Relaxed surfaces of SiAlSe (R-3m)

Miller indices refer to the conventional cell with roughly a = 3.8 Å, c = 33.7 Å. A slab's termination, or an adsorbate's site, needn't be the most stable one. Unless it was free, the lattice is the bulk crystal's, which may come from another functional.

A (0001) slab (2 Al, 2 Se and 2 Si atoms), relaxed in r2SCAN+rVV10:
6
Lattice="3.8022 0 0 -1.9011 3.2928 0 0 0 21.7866" pbc="T T F"
Se 0 0 6.962
Al 1.901 1.098 8.062
Si 1.901 1.098 10.491
Si 0 2.195 11.296
Al 0 2.195 13.725
Se 0 0 14.825

A (0001) slab (4 Al, 4 Se and 4 Si atoms), relaxed in r2SCAN+rVV10 with the first 8 atoms held:
12
Lattice="3.8022 0 0 -1.9011 3.2928 0 0 0 33.0073" pbc="T T F"
Si 1.901 1.098 10.489
Si 0 2.195 11.298
Al 0 2.195 13.727
Se 0 0 14.827
Se 0 2.195 18.181
Al 0 0 19.281
Si 0 0 21.71
Si 1.901 1.098 22.518
Se 0 0 6.962
Al 1.901 1.098 8.062
Al 1.901 1.098 24.946
Se 0 2.195 26.045
